Relaxed structures from a DFT study of CoCp(CO)2 adsorbed on amorphous InGaZnO4 with 6.9 OH per nm²

They can include metastable forms and reference structures, such as a clean host or a free molecule. Learned potentials proposed many of the starting structures, and made any amorphous part.

A slab (C7CoGa12H19In12O57Zn12), relaxed in r2SCAN+rVV10 with the first 49 atoms held:
120
Lattice="10.829 0 0 0.3179 10.7511 0 0 0 33" pbc="T T F"
H 6.159 1.301 5.038
H 9.985 6.903 5
O 6.706 1.677 5.732
H 1.831 8.44 5.737
O 10.09 6.826 5.95
H 6.772 5.285 6.134
O 8.868 9.608 6.05
O 2.513 8.651 6.381
H 3.297 10.146 6.561
Zn 3.717 7.121 6.902
Zn 6.086 3.032 7.03
O 6.423 4.947 6.963
O 2.601 5.678 7.016
In 7.698 0.346 7.124
Zn 0.766 6.134 7.088
Ga 9.493 8.29 7.071
O 3.888 10.652 7.162
O 5.386 7.717 7.442
O 4.489 2.702 8.114
O 0.259 7.92 8.051
O 1.716 3.176 8.243
Zn 1.709 9.127 8.236
Ga 4.83 9.322 8.173
O 7.258 2.042 8.269
In 2.622 1.39 8.402
H 9.552 5.044 8.396
O 10.501 5.272 8.447
O 8.415 7.617 8.45
O 6.345 10.305 8.376
In 3.377 4.463 8.578
In 6.727 6.307 8.645
O 9.246 10.389 8.787
O 0.994 0.127 8.881
O 3.435 8.629 9.243
In 5.629 1.426 9.6
O 8.09 4.944 9.619
O 4.987 5.459 9.582
Ga 10.218 0.599 9.681
O 9.913 2.411 9.734
Zn 8.079 2.971 9.749
In 10.23 7.105 9.838
In 7.68 9.351 9.783
In 0.573 3.853 9.89
O 3.678 0.929 10.12
O 2.184 5.177 10.183
Zn 4.381 7.154 10.381
O 6.287 7.765 10.385
O 6.467 2.804 10.964
Zn 2.419 8.977 10.968
O 0.569 8.5 10.883
O 6.593 0.08 10.972
O 1.532 2.358 11.117
O 10.398 5.535 11.214
Zn 5.677 4.576 11.286
Ga 8.676 4.972 11.441
O 8.774 8.32 11.43
O 9.957 0.342 11.519
Ga 2.89 1.192 11.859
O 3.298 7.32 11.904
Ga 7.129 7.545 12.086
Ga 10.28 9.336 12.077
O 8.9 3.296 12.21
O 7.181 5.717 12.214
In 2.306 5.433 12.278
O 3.045 10.108 12.326
In 10.743 2.174 12.442
In 6.531 1.26 12.599
O 4.253 4.601 12.64
O 4.446 1.65 12.864
Zn 4.102 8.613 13.145
O 6.004 8.498 13.173
O 1.625 1.337 13.448
O 0.978 4.067 13.533
Ga 4.72 3.245 13.751
O 10.816 9.633 13.818
O 1.344 6.58 13.851
O 6.584 2.941 14.01
Ga 8.392 3.344 14.023
O 7.401 0.048 14.095
Zn 1.902 10.299 14.178
H 1.878 7.269 14.301
O 9.735 2.099 14.433
O 8.389 7.912 14.386
O 9.111 4.934 14.538
Ga 7.035 9.164 14.556
Zn 9.216 0.306 14.736
Ga 0.205 5.342 14.75
O 2.922 8.694 14.737
In 1.511 2.567 15.084
O 3.591 3.232 15.24
Zn 10.298 8.413 15.205
Ga 8.488 6.403 15.47
H 3.389 8.774 15.576
O 10.307 6.681 15.93
O 1.447 0.682 16.024
H 4.048 3.191 16.102
O 6.119 8.924 16.108
O 0.806 4.197 16.234
O 9.953 10.022 16.343
H 0.665 0.434 16.536
O 7.129 6.257 16.623
H 6.685 7.123 16.64
H 5.917 9.719 16.608
O 7.802 3.175 16.795
H 10.915 4.08 16.863
H 9.288 9.933 17.03
H 4.582 5.834 17.081
C 6.766 3.239 17.297
O 4.809 0.491 17.758
H 2.561 4.211 17.794
C 4.972 1.623 17.905
C 4.52 5.236 17.976
Co 5.268 3.294 18.132
C 3.477 4.368 18.344
H 6.488 5.666 18.929
C 5.547 5.142 18.98
C 3.861 3.723 19.573
C 5.119 4.237 19.987
H 3.282 2.975 20.092
H 5.667 3.953 20.87

A slab (C7CoGa12H19In12O57Zn12), relaxed in r2SCAN+rVV10 with the first 49 atoms held:
120
Lattice="10.829 0 0 0.3179 10.7511 0 0 0 33" pbc="T T F"
H 6.159 1.301 5.038
H 9.985 6.903 5
O 6.706 1.677 5.732
H 1.831 8.44 5.737
O 10.09 6.826 5.95
H 6.772 5.285 6.134
O 8.868 9.608 6.05
O 2.513 8.651 6.381
H 3.297 10.146 6.561
Zn 3.717 7.121 6.902
Zn 6.086 3.032 7.03
O 6.423 4.947 6.963
O 2.601 5.678 7.016
In 7.698 0.346 7.124
Zn 0.766 6.134 7.088
Ga 9.493 8.29 7.071
O 3.888 10.652 7.162
O 5.386 7.717 7.442
O 4.489 2.702 8.114
O 0.259 7.92 8.051
O 1.716 3.176 8.243
Zn 1.709 9.127 8.236
Ga 4.83 9.322 8.173
O 7.258 2.042 8.269
In 2.622 1.39 8.402
H 9.552 5.044 8.396
O 10.501 5.272 8.447
O 8.415 7.617 8.45
O 6.345 10.305 8.376
In 3.377 4.463 8.578
In 6.727 6.307 8.645
O 9.246 10.389 8.787
O 0.994 0.127 8.881
O 3.435 8.629 9.243
In 5.629 1.426 9.6
O 8.09 4.944 9.619
O 4.987 5.459 9.582
Ga 10.218 0.599 9.681
O 9.913 2.411 9.734
Zn 8.079 2.971 9.749
In 10.23 7.105 9.838
In 7.68 9.351 9.783
In 0.573 3.853 9.89
O 3.678 0.929 10.12
O 2.184 5.177 10.183
Zn 4.381 7.154 10.381
O 6.287 7.765 10.385
O 6.467 2.804 10.964
Zn 2.419 8.977 10.968
O 0.567 8.502 10.882
O 6.58 0.073 10.971
O 1.54 2.355 11.111
O 10.401 5.54 11.214
Zn 5.683 4.582 11.282
Ga 8.68 4.981 11.434
O 8.77 8.324 11.43
O 9.96 0.343 11.519
Ga 2.891 1.191 11.863
O 3.294 7.319 11.902
Ga 7.128 7.549 12.097
Ga 10.278 9.337 12.08
O 8.905 3.295 12.182
O 7.185 5.718 12.215
In 2.296 5.431 12.277
O 3.044 10.108 12.326
In 10.754 2.174 12.436
In 6.53 1.255 12.594
O 4.26 4.616 12.638
O 4.443 1.649 12.887
Zn 4.094 8.613 13.145
O 5.994 8.487 13.198
O 1.631 1.34 13.452
O 0.95 4.064 13.515
Ga 4.719 3.254 13.742
O 10.812 9.62 13.82
O 1.349 6.573 13.861
O 6.591 2.939 14.009
Ga 8.399 3.335 13.982
O 7.419 0.037 14.066
Zn 1.887 10.295 14.183
H 1.879 7.268 14.308
O 9.735 2.095 14.422
O 8.38 7.884 14.359
O 9.114 4.897 14.558
Ga 7.05 9.16 14.558
O 2.921 8.694 14.739
Zn 9.218 0.308 14.758
Ga 0.204 5.339 14.757
In 1.48 2.557 15.095
O 3.59 3.217 15.238
Zn 10.28 8.4 15.209
Ga 8.461 6.378 15.45
H 3.383 8.785 15.58
H 3.676 3.964 15.841
H 5.721 1.242 15.885
O 10.273 6.668 15.928
O 1.432 0.665 16.005
O 6.174 9.033 16.147
O 0.954 4.268 16.197
O 9.944 10 16.335
O 7.047 6.068 16.501
H 0.677 0.436 16.563
H 6.692 3.663 16.611
H 6.577 6.905 16.629
H 6.473 9.713 16.761
C 5.719 1.656 16.88
H 0.39 4.201 16.974
H 9.284 9.979 17.034
C 6.247 2.924 17.261
O 9.908 2.392 17.722
C 8.842 2 17.931
H 4.786 0.061 18.125
C 5.24 1.038 18.058
Co 7.258 1.457 18.28
C 6.034 3.112 18.67
C 7.787 0.072 19.148
C 5.429 1.945 19.165
H 6.329 3.983 19.233
O 8.465 9.899 19.732
H 5.168 1.743 20.192

A slab (C7CoGa12H19In12O57Zn12), relaxed in r2SCAN+rVV10 with the first 49 atoms held:
120
Lattice="10.829 0 0 0.3179 10.7511 0 0 0 33" pbc="T T F"
H 6.159 1.301 5.038
H 9.985 6.903 5
O 6.706 1.677 5.732
H 1.831 8.44 5.737
O 10.09 6.826 5.95
H 6.772 5.285 6.134
O 8.868 9.608 6.05
O 2.513 8.651 6.381
H 3.297 10.146 6.561
Zn 3.717 7.121 6.902
Zn 6.086 3.032 7.03
O 6.423 4.947 6.963
O 2.601 5.678 7.016
In 7.698 0.346 7.124
Zn 0.766 6.134 7.088
Ga 9.493 8.29 7.071
O 3.888 10.652 7.162
O 5.386 7.717 7.442
O 4.489 2.702 8.114
O 0.259 7.92 8.051
O 1.716 3.176 8.243
Zn 1.709 9.127 8.236
Ga 4.83 9.322 8.173
O 7.258 2.042 8.269
In 2.622 1.39 8.402
H 9.552 5.044 8.396
O 10.501 5.272 8.447
O 8.415 7.617 8.45
O 6.345 10.305 8.376
In 3.377 4.463 8.578
In 6.727 6.307 8.645
O 9.246 10.389 8.787
O 0.994 0.127 8.881
O 3.435 8.629 9.243
In 5.629 1.426 9.6
O 8.09 4.944 9.619
O 4.987 5.459 9.582
Ga 10.218 0.599 9.681
O 9.913 2.411 9.734
Zn 8.079 2.971 9.749
In 10.23 7.105 9.838
In 7.68 9.351 9.783
In 0.573 3.853 9.89
O 3.678 0.929 10.12
O 2.184 5.177 10.183
Zn 4.381 7.154 10.381
O 6.287 7.765 10.385
O 6.467 2.804 10.964
Zn 2.419 8.977 10.968
O 0.566 8.502 10.882
O 6.584 0.074 10.971
O 1.536 2.353 11.113
O 10.401 5.54 11.214
Zn 5.677 4.579 11.281
Ga 8.679 4.983 11.433
O 8.768 8.324 11.435
O 9.958 0.342 11.52
Ga 2.892 1.192 11.862
O 3.295 7.32 11.903
Ga 7.124 7.548 12.094
Ga 10.28 9.337 12.082
O 8.908 3.297 12.18
O 7.182 5.717 12.213
In 2.291 5.439 12.279
O 3.04 10.11 12.327
In 10.754 2.171 12.444
In 6.535 1.256 12.592
O 4.246 4.604 12.629
O 4.452 1.648 12.87
Zn 4.09 8.615 13.149
O 5.992 8.484 13.2
O 1.631 1.344 13.458
O 0.975 4.07 13.525
Ga 4.721 3.255 13.736
O 1.319 6.594 13.845
O 10.812 9.63 13.824
O 6.591 2.941 14.012
Ga 8.399 3.345 13.979
O 7.405 0.042 14.081
Zn 1.893 10.305 14.19
H 1.865 7.269 14.302
O 9.723 2.096 14.421
O 8.38 7.894 14.38
O 9.117 4.911 14.543
Ga 7.041 9.159 14.562
O 2.916 8.698 14.741
Zn 9.213 0.307 14.757
Ga 0.206 5.342 14.763
In 1.514 2.58 15.095
O 3.605 3.254 15.24
Zn 10.29 8.405 15.211
Ga 8.47 6.383 15.459
H 3.378 8.774 15.582
H 5.798 1.228 15.849
O 10.279 6.675 15.936
O 1.48 0.69 16.022
H 4.059 3.016 16.058
O 6.144 9.037 16.142
O 0.882 4.239 16.207
O 9.959 10.011 16.339
O 7.08 6.038 16.529
H 0.724 0.467 16.581
H 6.713 3.672 16.606
H 6.562 6.848 16.636
C 5.73 1.658 16.837
H 6.482 9.677 16.777
H 0.282 4.144 16.953
H 9.307 9.977 17.045
C 6.242 2.933 17.237
O 9.877 2.37 17.803
C 5.197 1.047 18
C 8.804 1.992 17.99
H 4.74 0.07 18.05
Co 7.203 1.462 18.292
C 5.967 3.124 18.634
C 5.339 1.961 19.107
C 7.705 0.066 19.159
H 6.234 3.999 19.204
O 8.365 9.885 19.74
H 5.031 1.763 20.121

A slab (C7CoGa12H19In12O57Zn12), relaxed in r2SCAN+rVV10 with the first 49 atoms held:
120
Lattice="10.829 0 0 0.3179 10.7511 0 0 0 33" pbc="T T F"
H 6.159 1.301 5.038
H 9.985 6.903 5
O 6.706 1.677 5.732
H 1.831 8.44 5.737
O 10.09 6.826 5.95
H 6.772 5.285 6.134
O 8.868 9.608 6.05
O 2.513 8.651 6.381
H 3.297 10.146 6.561
Zn 3.717 7.121 6.902
Zn 6.086 3.032 7.03
O 6.423 4.947 6.963
O 2.601 5.678 7.016
In 7.698 0.346 7.124
Zn 0.766 6.134 7.088
Ga 9.493 8.29 7.071
O 3.888 10.652 7.162
O 5.386 7.717 7.442
O 4.489 2.702 8.114
O 0.259 7.92 8.051
O 1.716 3.176 8.243
Zn 1.709 9.127 8.236
Ga 4.83 9.322 8.173
O 7.258 2.042 8.269
In 2.622 1.39 8.402
H 9.552 5.044 8.396
O 10.501 5.272 8.447
O 8.415 7.617 8.45
O 6.345 10.305 8.376
In 3.377 4.463 8.578
In 6.727 6.307 8.645
O 9.246 10.389 8.787
O 0.994 0.127 8.881
O 3.435 8.629 9.243
In 5.629 1.426 9.6
O 8.09 4.944 9.619
O 4.987 5.459 9.582
Ga 10.218 0.599 9.681
O 9.913 2.411 9.734
Zn 8.079 2.971 9.749
In 10.23 7.105 9.838
In 7.68 9.351 9.783
In 0.573 3.853 9.89
O 3.678 0.929 10.12
O 2.184 5.177 10.183
Zn 4.381 7.154 10.381
O 6.287 7.765 10.385
O 6.467 2.804 10.964
Zn 2.419 8.977 10.968
O 0.563 8.507 10.881
O 6.595 0.079 10.97
O 1.535 2.352 11.113
O 10.398 5.538 11.21
Zn 5.671 4.576 11.289
Ga 8.677 4.98 11.436
O 9.957 0.346 11.521
O 8.766 8.322 11.451
Ga 2.893 1.19 11.863
O 3.3 7.317 11.903
Ga 7.115 7.546 12.082
Ga 10.28 9.341 12.086
O 8.908 3.303 12.2
O 7.18 5.718 12.215
In 2.292 5.434 12.278
O 3.04 10.107 12.33
In 10.755 2.175 12.449
In 6.551 1.262 12.592
O 4.244 4.595 12.645
O 4.462 1.639 12.861
Zn 4.097 8.612 13.149
O 6.004 8.497 13.181
O 1.635 1.348 13.459
O 0.976 4.069 13.523
Ga 4.724 3.238 13.744
O 1.295 6.603 13.809
O 10.799 9.635 13.829
O 6.597 2.946 14.014
Ga 8.405 3.359 14.005
O 7.395 0.057 14.106
Zn 1.885 10.308 14.189
H 1.838 7.286 14.258
O 9.731 2.105 14.435
O 8.357 7.933 14.517
O 9.113 4.934 14.564
Ga 7.007 9.177 14.582
O 2.892 8.683 14.719
Zn 9.207 0.318 14.775
Ga 0.212 5.353 14.758
In 1.514 2.582 15.1
Zn 10.288 8.426 15.242
O 3.629 3.187 15.261
Ga 8.494 6.387 15.536
H 3.322 8.693 15.58
O 10.311 6.686 15.949
O 1.48 0.688 16.022
H 6.41 1.293 15.971
H 4.091 2.911 16.062
O 6.029 9.09 16.114
O 0.921 4.266 16.187
H 5.583 9.917 16.316
O 10.02 10.049 16.355
H 0.714 0.433 16.557
H 6.307 3.936 16.6
O 7.103 6.052 16.615
H 6.569 6.852 16.71
C 6.179 1.713 16.941
H 0.365 4.272 16.976
H 9.43 10.005 17.111
C 6.124 3.099 17.26
C 5.971 1.003 18.16
O 9.657 4.21 18.201
C 8.823 3.414 18.253
H 6.321 10.68 18.278
Co 7.611 2.216 18.37
C 5.813 3.236 18.661
C 8.701 1.066 19.026
C 5.711 1.948 19.213
H 5.718 4.174 19.183
O 9.428 0.289 19.464
H 5.517 1.701 20.244
